Relaxed crystal structures

AgHgSBr (Pmma), relaxed in r2SCAN+D4:
{"group": "Pmma", "cell": {"a": 9.425, "b": 4.678, "c": 9.621}, "sites": [["Ag", "4i", 0.0873, 0, 0.2896], ["Hg", "2b", 0, 0.5, 0], ["Hg", "2f", 0.25, 0.5, 0.7288], ["S", "4j", -0.002, 0.5, 0.7525], ["Br", "2e", 0.25, 0, 0.0182], ["Br", "2e", 0.25, 0, 0.5222]]}

HgScSBr (Pmmn), relaxed in r2SCAN+D4:
{"group": "Pmmn", "origin": 2, "cell": {"a": 3.735, "b": 5.08, "c": 11.943}, "sites": [["Sc", "2b", 0.25, 0.75, 0.0836], ["Hg", "2b", 0.25, 0.75, 0.5164], ["S", "2a", 0.25, 0.25, 0.0636], ["Br", "2a", 0.25, 0.25, 0.7572]]}

HgScSI (Pmmn), relaxed in r2SCAN+D4:
{"group": "Pmmn", "origin": 2, "cell": {"a": 3.884, "b": 5.057, "c": 12.691}, "sites": [["Sc", "2b", 0.25, 0.75, 0.078], ["Hg", "2b", 0.25, 0.75, 0.5113], ["S", "2a", 0.25, 0.25, 0.055], ["I", "2a", 0.25, 0.25, 0.7535]]}

LuHgSI (Pmmn), relaxed in r2SCAN+D4:
{"group": "Pmmn", "origin": 2, "cell": {"a": 4.02, "b": 5.208, "c": 12.934}, "sites": [["Lu", "2b", 0.25, 0.75, 0.0844], ["Hg", "2a", 0.25, 0.25, 0.4536], ["S", "2a", 0.25, 0.25, 0.0519], ["I", "2a", 0.25, 0.25, 0.7467]]}

LuHgSeBr (Cmcm), relaxed in r2SCAN+D4:
{"group": "Cmcm", "cell": {"a": 3.961, "b": 45.975, "c": 5.508}, "sites": [["Lu", "4c", 0, 0.6378, 0.25], ["Lu", "4c", 0, 0.8136, 0.25], ["Hg", "4c", 0, 0.0188, 0.25], ["Hg", "4c", 0, 0.4593, 0.25], ["Se", "4c", 0, 0.3566, 0.25], ["Se", "4c", 0, 0.1808, 0.25], ["Br", "4c", 0, 0.0964, 0.25], ["Br", "4c", 0, 0.2722, 0.25]]}

LuHgSeI (Cmcm), relaxed in r2SCAN+D4:
{"group": "Cmcm", "cell": {"a": 4.081, "b": 49.559, "c": 5.496}, "sites": [["Lu", "4c", 0, 0.636, 0.25], ["Lu", "4c", 0, 0.8194, 0.25], ["Hg", "4c", 0, 0.0175, 0.25], ["Hg", "4c", 0, 0.463, 0.25], ["Se", "4c", 0, 0.358, 0.25], ["Se", "4c", 0, 0.1746, 0.25], ["I", "4c", 0, 0.0924, 0.25], ["I", "4c", 0, 0.2759, 0.25]]}

AgHgSI (Pmma), relaxed in r2SCAN+D4:
{"group": "Pmma", "cell": {"a": 10.083, "b": 4.646, "c": 9.97}, "sites": [["Ag", "4i", 0.0736, 0, 0.2899], ["Hg", "2b", 0, 0.5, 0], ["Hg", "2f", 0.25, 0.5, 0.7381], ["S", "4j", 0.0135, 0.5, 0.7601], ["I", "2e", 0.25, 0, 0.0309], ["I", "2e", 0.25, 0, 0.5097]]}
